Relaxed point defects in CaSrSeTe (P63mc)

Each is one defect in a periodic cell, named by the atoms that it adds and removes. Nearby atoms may have rearranged, and its site needn't be the most stable one. Unless it was free, the lattice is the bulk crystal's, which may come from another functional.

One Se vacancy (Ca14Se13Sr14Te14, charge +2), relaxed in r2SCAN+rVV10:
55
Lattice="-8.8364 -7.6526 0 -11.0456 3.8263 0 0 0 -14.8058" pbc="T T T"
Se -15.49 -3.836 -13.164
Se -11.023 -3.838 -13.166
Se -6.642 -3.846 -13.175
Se -13.255 0.035 -13.163
Se -8.849 0.03 -13.172
Se -4.391 0.003 -13.173
Sr -8.818 -2.56 -11.362
Sr -13.254 -2.545 -11.366
Sr -4.416 -2.522 -11.361
Sr -6.649 1.27 -11.36
Sr -11.217 -6.27 -11.262
Sr -17.499 -2.45 -11.262
Sr -11.05 1.085 -11.262
Te -8.829 -5.146 -9.347
Te -6.627 -1.273 -9.283
Te -2.174 -1.241 -9.344
Te -8.881 2.572 -9.343
Te -13.317 -5.064 -9.239
Te -11.04 -1.337 -9.243
Te -15.407 -1.235 -9.24
Ca -11.036 -6.363 -7.374
Ca -17.669 -2.561 -7.374
Ca -8.816 -2.574 -7.388
Ca -4.405 -2.515 -7.387
Ca -11.06 1.284 -7.374
Ca -6.662 1.275 -7.386
Ca -13.253 -2.544 -7.331
Se -8.837 -7.649 -5.762
Se -15.471 -3.846 -5.756
Se -11.019 -3.817 -5.756
Se -6.623 -3.849 -5.787
Se -13.272 0.023 -5.755
Se -8.864 0.012 -5.786
Se -4.398 0.021 -5.786
Sr -6.629 -1.272 -4.065
Sr -13.201 -5.092 -3.981
Sr -8.823 -5.097 -3.983
Sr -15.485 -1.32 -3.98
Sr -2.218 -1.261 -3.982
Sr -11.078 -1.228 -3.98
Sr -8.84 2.543 -3.983
Te -6.525 1.23 -1.95
Te -4.513 -2.607 -1.949
Te -13.255 -2.546 -1.876
Te -8.847 -2.436 -1.948
Te -10.98 -6.399 -1.789
Te -17.728 -2.589 -1.789
Te -11.055 1.35 -1.787
Ca -8.834 -4.819 -0.122
Ca -2.456 -1.41 -0.123
Ca -8.592 2.41 -0.124
Ca -13.22 -5.093 -0.001
Ca -15.478 -1.304 -0.002
Ca -6.629 -1.271 -0.008
Ca -11.068 -1.243 0.001

One Se vacancy (Ca14Se13Sr14Te14, charge +1, atomic moments summing to 0.2 μB), relaxed in r2SCAN+rVV10:
55
Lattice="-8.8364 -7.6526 0 -11.0456 3.8263 0 0 0 -14.8058" pbc="T T T"
Ca -13.235 -5.094 -14.799
Ca -15.47 -1.29 -14.8
Ca -11.059 -1.255 -14.798
Ca -6.629 -1.272 -14.803
Se -15.477 -3.829 -13.166
Se -11.037 -3.827 -13.165
Se -6.634 -3.833 -13.172
Se -13.259 0.02 -13.165
Se -8.84 0.017 -13.171
Se -4.405 0.001 -13.17
Sr -13.256 -2.545 -11.369
Sr -8.826 -2.55 -11.365
Sr -4.422 -2.536 -11.363
Sr -6.634 1.273 -11.363
Sr -11.095 -6.341 -11.338
Sr -17.623 -2.519 -11.339
Sr -11.047 1.229 -11.341
Te -13.265 -5.09 -9.275
Te -8.834 -5.114 -9.304
Te -15.453 -1.266 -9.275
Te -11.046 -1.282 -9.281
Te -6.628 -1.272 -9.28
Te -2.197 -1.26 -9.306
Te -8.852 2.561 -9.304
Ca -11.039 -6.37 -7.384
Ca -17.673 -2.554 -7.384
Ca -8.83 -2.555 -7.392
Ca -13.254 -2.544 -7.373
Ca -4.414 -2.536 -7.391
Ca -11.052 1.284 -7.385
Ca -6.639 1.278 -7.391
Se -8.837 -7.649 -5.763
Se -15.465 -3.835 -5.763
Se -11.033 -3.817 -5.764
Se -6.626 -3.836 -5.774
Se -13.264 0.011 -5.763
Se -8.851 0.008 -5.774
Se -4.408 0.011 -5.774
Sr -13.226 -5.094 -3.978
Sr -8.831 -5.098 -3.98
Sr -15.474 -1.298 -3.977
Sr -6.629 -1.272 -4.019
Sr -2.211 -1.267 -3.98
Sr -11.064 -1.249 -3.976
Sr -8.839 2.551 -3.981
Te -4.459 -2.571 -1.912
Te -13.255 -2.548 -1.88
Te -8.842 -2.5 -1.91
Te -6.583 1.26 -1.912
Te -11.012 -6.39 -1.832
Te -17.704 -2.568 -1.831
Te -11.05 1.319 -1.831
Ca -8.836 -4.952 -0.047
Ca -2.339 -1.345 -0.049
Ca -8.708 2.479 -0.05

One Te vacancy (Ca14Se14Sr14Te13, charge +2), relaxed in r2SCAN+rVV10:
55
Lattice="-8.8364 -7.6526 0 -11.0456 3.8263 0 0 0 -14.8058" pbc="T T T"
Ca -8.834 -5.107 -14.797
Se -15.418 -3.85 -13.193
Se -13.254 -0.005 -13.153
Se -8.843 0.043 -13.191
Se -4.457 -0.034 -13.194
Se -8.835 -7.629 -13.127
Se -11.02 -3.845 -13.129
Se -6.65 -3.844 -13.129
Sr -11.163 -6.452 -11.506
Sr -17.553 -2.621 -11.505
Sr -8.838 -2.422 -11.504
Sr -13.237 -2.553 -11.386
Sr -4.421 -2.569 -11.385
Sr -11.055 1.285 -11.385
Sr -6.627 1.27 -11.382
Te -13.172 -5.123 -9.292
Te -15.534 -1.29 -9.293
Te -11 -1.339 -9.295
Te -6.682 -1.346 -9.293
Te -2.178 -1.206 -9.292
Te -8.861 2.627 -9.292
Ca -13.235 -2.555 -7.393
Ca -4.423 -2.569 -7.392
Ca -11.052 1.284 -7.393
Ca -6.627 1.269 -7.391
Ca -11.209 -6.48 -7.256
Ca -17.504 -2.645 -7.257
Ca -8.84 -2.367 -7.258
Se -8.833 -7.614 -5.837
Se -11.003 -3.855 -5.836
Se -6.665 -3.853 -5.836
Se -13.254 -0.005 -5.8
Se -15.405 -3.859 -5.743
Se -4.469 -0.043 -5.742
Se -8.843 0.056 -5.742
Sr -8.834 -5.108 -3.974
Sr -15.448 -1.265 -3.964
Sr -11.066 -1.279 -3.965
Sr -2.201 -1.299 -3.966
Sr -13.231 -5.119 -3.942
Sr -6.646 -1.295 -3.941
Sr -8.836 2.569 -3.941
Te -11.023 -6.399 -1.879
Te -13.25 -2.559 -1.884
Te -8.861 -2.563 -1.879
Te -4.423 -2.555 -1.885
Te -17.665 -2.531 -1.88
Te -11.045 1.276 -1.886
Te -6.625 1.271 -1.888
Ca -13.243 -5.117 -0.02
Ca -15.443 -1.268 -0.007
Ca -11.065 -1.269 -0.007
Ca -6.641 -1.283 -0.021
Ca -2.208 -1.304 -0.006
Ca -8.83 2.559 -0.021

One Te vacancy (Ca14Se14Sr14Te13, charge +1, atomic moments summing to 0.2 μB), relaxed in r2SCAN+rVV10:
55
Lattice="-8.8364 -7.6526 0 -11.0456 3.8263 0 0 0 -14.8058" pbc="T T T"
Se -8.834 -7.651 -13.165
Se -15.47 -3.83 -13.167
Se -11.042 -3.834 -13.164
Se -6.633 -3.833 -13.162
Se -13.253 -0.004 -13.167
Se -8.834 -0.01 -13.165
Se -4.412 0 -13.169
Sr -11.05 -6.387 -11.416
Sr -17.666 -2.559 -11.414
Sr -13.259 -2.555 -11.388
Sr -8.838 -2.551 -11.414
Sr -4.412 -2.553 -11.389
Sr -11.042 1.269 -11.388
Sr -6.625 1.268 -11.381
Te -13.202 -5.117 -9.289
Te -15.51 -1.274 -9.294
Te -11.031 -1.318 -9.292
Te -6.653 -1.325 -9.29
Te -2.181 -1.24 -9.292
Te -8.846 2.588 -9.286
Ca -13.253 -2.553 -7.397
Ca -4.415 -2.558 -7.395
Ca -11.046 1.273 -7.394
Ca -6.625 1.266 -7.397
Ca -11.105 -6.423 -7.341
Ca -17.607 -2.59 -7.341
Ca -8.84 -2.482 -7.342
Se -8.833 -7.634 -5.802
Se -15.452 -3.838 -5.768
Se -11.024 -3.845 -5.805
Se -6.649 -3.841 -5.806
Se -13.253 -0.005 -5.782
Se -8.836 0.005 -5.767
Se -4.425 -0.012 -5.765
Sr -13.248 -5.108 -3.959
Sr -8.835 -5.105 -3.965
Sr -15.459 -1.275 -3.967
Sr -11.053 -1.281 -3.966
Sr -6.631 -1.285 -3.959
Sr -2.204 -1.288 -3.966
Sr -8.835 2.55 -3.959
Te -11.041 -6.387 -1.887
Te -17.668 -2.55 -1.887
Te -13.253 -2.556 -1.886
Te -8.842 -2.552 -1.884
Te -4.421 -2.554 -1.886
Te -11.043 1.274 -1.887
Te -6.626 1.27 -1.886
Ca -13.255 -5.106 -0.003
Ca -8.836 -5.107 -0.004
Ca -15.457 -1.277 -0.001
Ca -11.052 -1.276 0
Ca -6.626 -1.277 -0.001
Ca -2.207 -1.287 -0.001
Ca -8.834 2.544 -0.002

One Sr vacancy (Ca14Se14Sr13Te14, charge -2), relaxed in r2SCAN+rVV10:
55
Lattice="-8.8364 -7.6526 0 -11.0456 3.8263 0 0 0 -14.8058" pbc="T T T"
Se -11.046 -3.827 -13.163
Se -6.628 -3.827 -13.165
Se -13.255 0 -13.163
Se -11.044 3.825 -13.163
Se -15.448 -3.84 -13.146
Se -8.835 0.019 -13.148
Se -4.438 -0.008 -13.147
Sr -11.044 -6.374 -11.385
Sr -17.676 -2.553 -11.385
Sr -13.247 -2.556 -11.372
Sr -8.833 -2.555 -11.385
Sr -4.426 -2.555 -11.374
Sr -11.045 1.283 -11.373
Sr -6.627 1.274 -11.361
Te -13.251 -5.115 -9.287
Te -8.836 -5.104 -9.299
Te -15.472 -1.285 -9.302
Te -11.034 -1.28 -9.301
Te -6.64 -1.276 -9.287
Te -2.211 -1.263 -9.3
Te -8.831 2.56 -9.288
Ca -4.406 -2.55 -7.38
Ca -13.264 -2.542 -7.379
Ca -11.049 1.263 -7.379
Ca -6.629 1.274 -7.371
Ca -10.998 -6.348 -7.315
Ca -8.835 -2.611 -7.315
Ca -17.725 -2.524 -7.315
Se -15.472 -3.835 -5.761
Se -11.128 -3.779 -5.842
Se -6.545 -3.784 -5.841
Se -8.825 -0.007 -5.759
Se -4.417 0.007 -5.761
Se -11.048 3.732 -5.841
Se -13.253 -0.001 -5.742
Sr -13.174 -5.095 -3.972
Sr -11.01 -1.352 -3.973
Sr -6.659 -1.354 -3.971
Sr -15.543 -1.27 -3.974
Sr -2.162 -1.21 -3.973
Sr -8.884 2.615 -3.973
Te -4.409 -2.555 -1.877
Te -13.257 -2.543 -1.877
Te -11.053 1.268 -1.878
Te -6.626 1.273 -1.911
Te -11.07 -6.389 -1.847
Te -17.646 -2.569 -1.847
Te -8.836 -2.526 -1.847
Ca -8.835 -5.105 -0.148
Ca -13.244 -5.124 -0.01
Ca -15.479 -1.296 -0.001
Ca -11.022 -1.281 -0.002
Ca -6.652 -1.273 -0.011
Ca -2.216 -1.251 -0.003
Ca -8.82 2.568 -0.011

One Sr vacancy (Ca14Se14Sr13Te14, charge -1, atomic moments summing to 0.6 μB), relaxed in r2SCAN+rVV10:
55
Lattice="-8.8364 -7.6526 0 -11.0456 3.8263 0 0 0 -14.8058" pbc="T T T"
Ca -13.246 -5.098 -14.781
Ca -15.475 -1.277 -14.778
Ca -11.023 -1.275 -14.789
Ca -6.653 -1.276 -14.792
Ca -2.199 -1.267 -14.783
Ca -8.823 2.561 -14.793
Se -8.833 -7.651 -13.166
Se -15.453 -3.83 -13.155
Se -11.044 -3.823 -13.164
Se -6.626 -3.824 -13.163
Se -13.252 0.001 -13.164
Se -8.833 0.019 -13.153
Se -4.428 0 -13.164
Sr -11.043 -6.372 -11.37
Sr -17.677 -2.551 -11.368
Sr -13.247 -2.554 -11.359
Sr -8.833 -2.552 -11.369
Sr -4.423 -2.549 -11.362
Sr -11.041 1.285 -11.359
Sr -6.625 1.277 -11.354
Te -13.25 -5.111 -9.287
Te -8.835 -5.1 -9.299
Te -15.473 -1.284 -9.301
Te -11.031 -1.275 -9.297
Te -6.64 -1.272 -9.288
Te -2.21 -1.259 -9.297
Te -8.825 2.565 -9.285
Ca -4.41 -2.551 -7.387
Ca -13.262 -2.544 -7.387
Ca -11.048 1.266 -7.384
Ca -6.627 1.271 -7.378
Ca -10.994 -6.346 -7.318
Ca -8.835 -2.616 -7.318
Ca -17.73 -2.524 -7.319
Se -15.476 -3.833 -5.765
Se -11.126 -3.78 -5.842
Se -6.549 -3.786 -5.845
Se -8.827 -0.013 -5.762
Se -4.418 0.005 -5.761
Se -11.047 3.734 -5.836
Se -13.255 -0.006 -5.75
Sr -13.182 -5.082 -4.016
Sr -6.66 -1.358 -4.002
Sr -15.545 -1.26 -4.009
Sr -11.018 -1.349 -4.001
Sr -2.158 -1.231 -4.012
Sr -8.88 2.599 -4.008
Te -11.064 -6.395 -1.866
Te -17.67 -2.577 -1.859
Te -13.283 -2.55 -1.88
Te -8.853 -2.566 -1.856
Te -4.415 -2.548 -1.877
Te -11.047 1.259 -1.884
Te -6.603 1.255 -1.909
Ca -8.827 -5.094 -0.068

One Ca vacancy (Ca13Se14Sr14Te14, charge -1, atomic moments summing to 0.6 μB), relaxed in r2SCAN+rVV10:
55
Lattice="-8.8364 -7.6526 0 -11.0456 3.8263 0 0 0 -14.8058" pbc="T T T"
Ca -11.038 -1.32 -14.769
Ca -6.635 -1.341 -14.766
Ca -2.162 -1.256 -14.754
Ca -15.519 -1.24 -14.76
Ca -8.88 2.578 -14.762
Ca -13.212 -5.052 -14.742
Se -15.492 -3.821 -13.173
Se -13.255 0 -13.178
Se -8.822 -0.016 -13.178
Se -4.411 0.022 -13.18
Se -6.509 -3.759 -13.105
Se -11.165 -3.748 -13.109
Se -11.048 3.694 -13.115
Sr -10.992 -6.34 -11.466
Sr -8.835 -2.613 -11.465
Sr -17.733 -2.516 -11.464
Sr -13.297 -2.53 -11.362
Sr -4.384 -2.521 -11.364
Sr -11.038 1.236 -11.367
Sr -6.626 1.277 -11.393
Te -13.247 -5.114 -9.297
Te -8.837 -5.099 -9.294
Te -15.492 -1.272 -9.268
Te -11.034 -1.293 -9.272
Te -6.646 -1.272 -9.298
Te -2.193 -1.253 -9.273
Te -8.826 2.568 -9.299
Ca -11.036 -6.367 -7.406
Ca -13.253 -2.561 -7.41
Ca -8.834 -2.562 -7.406
Ca -17.69 -2.549 -7.406
Ca -4.429 -2.541 -7.41
Ca -11.036 1.286 -7.409
Ca -6.629 1.275 -7.421
Se -8.832 -7.642 -5.759
Se -15.462 -3.832 -5.79
Se -11.036 -3.836 -5.764
Se -6.641 -3.831 -5.768
Se -13.257 -0.001 -5.784
Se -8.833 0.007 -5.79
Se -4.427 0.001 -5.78
Sr -13.254 -5.093 -4
Sr -15.475 -1.275 -3.999
Sr -11.031 -1.273 -3.988
Sr -6.646 -1.279 -3.984
Sr -2.204 -1.272 -3.996
Sr -8.824 2.551 -3.981
Sr -8.826 -5.094 -3.872
Te -11.093 -6.396 -1.877
Te -17.647 -2.585 -1.893
Te -13.284 -2.547 -1.899
Te -8.857 -2.538 -1.899
Te -4.412 -2.545 -1.9
Te -6.59 1.25 -1.864
Te -11.052 1.269 -1.895

One interstitial Te atom (Ca14Se14Sr14Te15, charge -2), relaxed in r2SCAN+rVV10:
57
Lattice="-8.8364 -7.6526 0 -11.0456 3.8263 0 0 0 -14.8058" pbc="T T T"
Ca -13.215 -5.087 -14.788
Ca -8.841 -5.09 -14.801
Ca -15.443 -1.277 -14.783
Ca -6.597 -1.26 -14.8
Ca -2.164 -1.285 -14.802
Ca -11.03 -1.25 -14.788
Ca -8.795 2.594 -14.804
Se -19.851 -3.809 -13.301
Se -15.424 -3.809 -13.179
Se -11.036 -3.801 -13.183
Se -6.668 -3.838 -13.22
Se -13.229 0 -13.179
Se -4.328 -0.031 -13.226
Se -8.799 0.083 -13.232
Sr -4.514 -2.639 -11.431
Sr -8.84 -2.38 -11.426
Sr -6.439 1.223 -11.429
Sr -10.946 -6.396 -11.296
Sr -17.701 -2.576 -11.303
Sr -13.228 -2.537 -11.348
Sr -11.017 1.367 -11.331
Te -19.828 -3.84 -9.366
Te -13.115 -5.062 -9.279
Te -8.89 -4.504 -9.272
Te -2.752 -1.474 -9.264
Te -15.484 -1.357 -9.279
Te -6.635 -1.285 -9.294
Te -11.103 -1.129 -9.282
Te -8.268 2.264 -9.267
Ca -10.905 -6.411 -7.519
Ca -17.732 -2.61 -7.502
Ca -11.031 1.418 -7.489
Ca -13.225 -2.533 -7.396
Ca -4.562 -2.66 -7.331
Ca -8.842 -2.328 -7.334
Ca -6.393 1.199 -7.328
Se -15.421 -3.812 -5.753
Se -13.247 0.002 -5.755
Se -11.033 -3.788 -5.745
Se -6.673 -3.838 -5.71
Se -4.336 -0.038 -5.692
Se -8.796 0.083 -5.696
Se -19.85 -3.807 -5.635
Sr -13.215 -5.087 -3.996
Sr -8.848 -5.077 -3.972
Sr -15.448 -1.275 -3.996
Sr -6.604 -1.263 -3.964
Sr -2.166 -1.297 -3.971
Sr -11.03 -1.242 -3.995
Sr -8.783 2.589 -3.97
Te -11.034 -6.376 -1.889
Te -4.394 -2.555 -1.881
Te -17.648 -2.515 -1.892
Te -13.232 -2.536 -1.888
Te -8.822 -2.526 -1.881
Te -10.998 1.283 -1.887
Te -6.586 1.296 -1.882

One interstitial Te atom (Ca14Se14Sr14Te15, charge -1, atomic moments summing to 0.5 μB), loosely relaxed in r2SCAN+rVV10:
57
Lattice="-8.8364 -7.6526 0 -11.0456 3.8263 0 0 0 -14.8058" pbc="T T T"
Ca -8.839 -5.089 -14.803
Ca -15.446 -1.275 -14.792
Ca -11.035 -1.258 -14.792
Se -19.85 -3.808 -13.274
Se -15.421 -3.809 -13.184
Se -11.038 -3.809 -13.175
Se -6.661 -3.825 -13.206
Se -13.237 0 -13.176
Se -4.317 -0.031 -13.237
Se -8.799 0.067 -13.228
Sr -6.425 1.207 -11.487
Sr -17.68 -2.551 -11.353
Sr -4.493 -2.616 -11.434
Sr -13.234 -2.543 -11.352
Sr -8.847 -2.399 -11.425
Sr -11.03 1.327 -11.383
Sr -10.941 -6.391 -11.323
Te -13.149 -5.073 -9.282
Te -8.974 -4.607 -9.283
Te -15.494 -1.309 -9.281
Te -6.646 -1.287 -9.294
Te -2.717 -1.323 -9.281
Te -11.1 -1.121 -9.282
Te -8.23 2.326 -9.327
Te -10.805 3.667 -9.316
Ca -10.949 -6.381 -7.444
Ca -17.698 -2.55 -7.423
Ca -13.237 -2.537 -7.403
Ca -8.856 -2.365 -7.352
Ca -11.07 1.342 -7.394
Ca -4.532 -2.619 -7.34
Ca -6.419 1.202 -7.315
Se -15.426 -3.814 -5.758
Se -11.04 -3.795 -5.756
Se -13.255 0.004 -5.758
Se -6.667 -3.82 -5.731
Se -4.35 -0.022 -5.699
Se -8.809 0.072 -5.719
Se -8.816 -7.632 -5.632
Sr -13.22 -5.081 -3.974
Sr -8.844 -5.077 -3.961
Sr -15.455 -1.271 -3.986
Sr -11.034 -1.253 -3.983
Sr -6.61 -1.264 -3.95
Sr -2.175 -1.287 -3.952
Sr -8.792 2.589 -3.96
Te -11.03 -6.37 -1.887
Te -4.392 -2.556 -1.884
Te -17.65 -2.517 -1.887
Te -13.236 -2.53 -1.89
Te -8.829 -2.529 -1.882
Te -10.996 1.275 -1.885
Te -6.594 1.295 -1.881
Ca -13.211 -5.081 0.001
Ca -6.598 -1.268 -0.012
Ca -2.157 -1.284 -0.008
Ca -8.797 2.592 0.001

One interstitial Sr atom (Ca14Se14Sr15Te14, charge +2), loosely relaxed in r2SCAN+rVV10:
57
Lattice="-8.8364 -7.6526 0 -11.0456 3.8263 0 0 0 -14.8058" pbc="T T T"
Ca -2.163 -1.269 -14.803
Ca -8.814 2.591 -14.798
Se -15.413 -3.819 -13.207
Se -11.025 -3.785 -13.207
Se -6.636 -3.813 -13.243
Se -13.248 0.002 -13.206
Se -8.802 0.042 -13.242
Se -4.377 -0.008 -13.245
Se -19.857 -3.81 -13.001
Sr -11.141 -6.282 -11.482
Sr -4.486 -2.573 -11.5
Sr -17.512 -2.471 -11.487
Sr -8.799 -2.436 -11.498
Sr -11.033 1.151 -11.483
Sr -6.523 1.229 -11.498
Sr -13.228 -2.534 -11.43
Te -8.819 -4.796 -9.355
Te -2.456 -1.387 -9.359
Te -8.552 2.42 -9.354
Te -13.267 -5.055 -9.318
Te -11.01 -1.298 -9.315
Te -6.605 -1.266 -9.306
Te -15.396 -1.235 -9.314
Sr -19.861 -3.823 -8.847
Ca -13.223 -2.533 -7.391
Ca -11.309 -6.175 -7.274
Ca -4.475 -2.551 -7.345
Ca -8.785 -2.451 -7.342
Ca -17.343 -2.381 -7.273
Ca -11.037 0.944 -7.254
Ca -6.537 1.226 -7.345
Se -19.857 -3.812 -5.909
Se -15.393 -3.822 -5.746
Se -11.03 -3.767 -5.743
Se -6.6 -3.797 -5.725
Se -13.265 -0.016 -5.741
Se -8.792 0.006 -5.719
Se -4.406 0.005 -5.72
Sr -8.826 -5.074 -3.96
Sr -2.189 -1.28 -3.961
Sr -8.79 2.568 -3.963
Sr -13.231 -5.075 -3.911
Sr -15.425 -1.263 -3.906
Sr -11.029 -1.268 -3.909
Sr -6.602 -1.263 -3.911
Te -11.007 -6.385 -1.892
Te -8.82 -2.555 -1.884
Te -17.672 -2.543 -1.895
Te -13.232 -2.536 -1.868
Te -4.371 -2.53 -1.882
Te -11.009 1.32 -1.893
Te -6.615 1.308 -1.882
Ca -6.604 -1.259 -0.051
Ca -13.224 -5.083 -0.027
Ca -8.83 -5.103 0.001
Ca -15.442 -1.268 -0.023
Ca -11.026 -1.255 -0.029

Se in place of one Sr atom (Ca14Se15Sr13Te14, charge -2), relaxed in r2SCAN+rVV10:
56
Lattice="-8.8364 -7.6526 0 -11.0456 3.8263 0 0 0 -14.8058" pbc="T T T"
Ca -13.287 -5.077 -14.796
Ca -15.446 -1.284 -14.756
Ca -11.016 -1.27 -14.798
Ca -2.208 -1.266 -14.764
Se -11.031 -3.817 -13.164
Se -6.607 -3.797 -13.152
Se -4.428 0.04 -13.152
Se -8.831 -7.639 -13.147
Se -15.443 -3.832 -13.122
Se -13.237 0.011 -13.143
Se -8.828 0.043 -13.137
Sr -13.222 -2.574 -11.385
Sr -17.673 -2.53 -11.389
Sr -8.803 -2.543 -11.397
Sr -4.411 -2.496 -11.384
Sr -11.035 1.306 -11.368
Sr -11.025 -6.349 -11.349
Sr -6.612 1.293 -11.339
Te -11.014 -1.318 -9.352
Te -15.403 -1.225 -9.365
Te -13.226 -5.111 -9.253
Te -8.807 -5.062 -9.292
Te -6.637 -1.248 -9.283
Te -2.196 -1.243 -9.287
Te -8.816 2.578 -9.291
Ca -11.058 1.087 -7.456
Ca -13.276 -2.532 -7.396
Ca -4.4 -2.498 -7.391
Ca -17.52 -2.383 -7.423
Ca -8.816 -2.584 -7.309
Ca -6.636 1.308 -7.344
Ca -10.929 -6.308 -7.18
Se -10.755 3.67 -6.325
Se -11.145 -3.663 -5.869
Se -6.513 -3.752 -5.836
Se -13.265 -0.002 -5.759
Se -4.455 0.008 -5.76
Se -15.445 -3.803 -5.736
Se -8.84 0.024 -5.746
Se -9.487 -6.672 -4.307
Sr -13.1 -5.098 -3.981
Sr -11.005 -1.321 -3.956
Sr -6.688 -1.319 -3.96
Sr -9.012 2.751 -3.974
Sr -2.315 -1.353 -3.918
Sr -15.553 -1.272 -3.942
Te -13.25 -2.527 -1.871
Te -11.071 1.28 -1.858
Te -6.638 1.322 -1.94
Te -4.462 -2.554 -1.812
Te -17.595 -2.538 -1.757
Te -8.842 -2.521 -1.835
Te -11.087 -6.379 -1.746
Ca -8.805 -5.075 -0.102
Ca -6.671 -1.22 -0.002
Ca -8.817 2.575 -0.001

Se in place of one Sr atom (Ca14Se15Sr13Te14, charge -4), relaxed in r2SCAN+rVV10:
56
Lattice="-8.8364 -7.6526 0 -11.0456 3.8263 0 0 0 -14.8058" pbc="T T T"
Ca -13.242 -5.119 -14.793
Ca -15.486 -1.299 -14.778
Ca -11.006 -1.288 -14.776
Ca -6.638 -1.275 -14.796
Ca -2.21 -1.241 -14.778
Ca -8.816 2.565 -14.799
Se -11.042 -3.821 -13.153
Se -6.62 -3.83 -13.158
Se -13.251 0.003 -13.161
Se -11.047 3.823 -13.157
Se -15.462 -3.851 -13.137
Se -8.812 0.012 -13.139
Se -4.438 0.014 -13.137
Sr -13.286 -2.561 -11.366
Sr -4.412 -2.511 -11.366
Sr -11.015 1.257 -11.363
Sr -11.049 -6.341 -11.339
Sr -17.701 -2.574 -11.34
Sr -8.8 -2.563 -11.338
Sr -6.628 1.275 -11.311
Te -11.052 -1.393 -9.37
Te -15.572 -1.199 -9.38
Te -2.1 -1.219 -9.366
Te -13.256 -5.106 -9.271
Te -8.837 -5.104 -9.333
Te -6.633 -1.273 -9.266
Te -8.83 2.556 -9.273
Ca -13.57 -2.428 -7.466
Ca -4.183 -2.355 -7.455
Ca -10.998 0.974 -7.458
Ca -6.632 1.278 -7.354
Ca -10.786 -6.175 -7.019
Ca -8.825 -2.899 -7.005
Ca -18.004 -2.397 -6.975
Se -6.082 -3.557 -5.926
Se -11.607 -3.483 -5.937
Se -11.033 3.209 -5.919
Se -15.596 -3.839 -5.731
Se -8.765 -0.12 -5.725
Se -13.251 0.015 -5.737
Se -4.367 0.114 -5.732
Se -8.887 -5.092 -5.193
Sr -13.181 -5.038 -3.967
Sr -11.015 -1.354 -3.973
Sr -6.6 -1.381 -3.968
Sr -15.513 -1.266 -3.973
Sr -2.143 -1.203 -3.98
Sr -8.91 2.553 -3.964
Te -6.618 1.267 -1.886
Te -11.089 -6.392 -1.802
Te -17.628 -2.587 -1.816
Te -4.381 -2.561 -1.829
Te -13.251 -2.528 -1.819
Te -8.822 -2.507 -1.802
Te -11.064 1.257 -1.825
Ca -8.826 -5.108 -0.14

Se in place of one Sr atom (Ca14Se15Sr13Te14, charge +1, atomic moments summing to 0.6 μB), relaxed in r2SCAN+rVV10:
56
Lattice="-8.8364 -7.6526 0 -11.0456 3.8263 0 0 0 -14.8058" pbc="T T T"
Ca -13.325 -5.039 -14.758
Ca -2.163 -1.364 -14.762
Ca -11.138 -1.286 -14.763
Ca -6.544 -1.257 -14.774
Ca -15.42 -1.207 -14.758
Ca -8.853 2.442 -14.764
Ca -8.838 -5.09 -14.573
Se -15.504 -3.811 -13.218
Se -11.068 -3.832 -13.193
Se -6.615 -3.819 -13.198
Se -8.836 -0.055 -13.217
Se -13.256 -0.009 -13.151
Se -4.378 0.012 -13.225
Se -11.037 3.805 -13.206
Sr -6.624 1.265 -11.38
Sr -11.055 -6.397 -11.345
Sr -17.662 -2.565 -11.343
Sr -13.279 -2.568 -11.337
Sr -8.838 -2.546 -11.34
Sr -4.416 -2.533 -11.342
Sr -11.025 1.253 -11.342
Te -13.253 -5.134 -9.319
Te -8.836 -5.114 -9.335
Te -15.479 -1.279 -9.315
Te -11.043 -1.298 -9.317
Te -6.642 -1.276 -9.32
Te -2.199 -1.277 -9.316
Te -8.819 2.547 -9.32
Ca -10.979 -6.354 -7.365
Ca -13.259 -2.577 -7.445
Ca -8.837 -2.638 -7.366
Ca -4.433 -2.551 -7.441
Ca -17.737 -2.524 -7.366
Ca -11.03 1.266 -7.444
Ca -6.625 1.261 -7.443
Se -15.498 -3.828 -5.812
Se -11.111 -3.809 -5.837
Se -6.573 -3.798 -5.832
Se -8.826 -0.052 -5.81
Se -13.255 -0.015 -5.839
Se -4.393 0.011 -5.806
Se -11.035 3.741 -5.833
Sr -13.263 -5.058 -4.125
Sr -11.094 -1.335 -4.118
Sr -6.582 -1.312 -4.111
Sr -2.149 -1.312 -4.126
Sr -15.482 -1.227 -4.12
Sr -8.87 2.494 -4.128
Se -8.837 -5.152 -2.685
Te -11.104 -6.426 -1.933
Te -17.618 -2.616 -1.932
Te -13.33 -2.56 -1.922
Te -8.855 -2.458 -1.924
Te -4.383 -2.511 -1.923
Te -11.003 1.215 -1.923
Te -6.601 1.271 -1.932
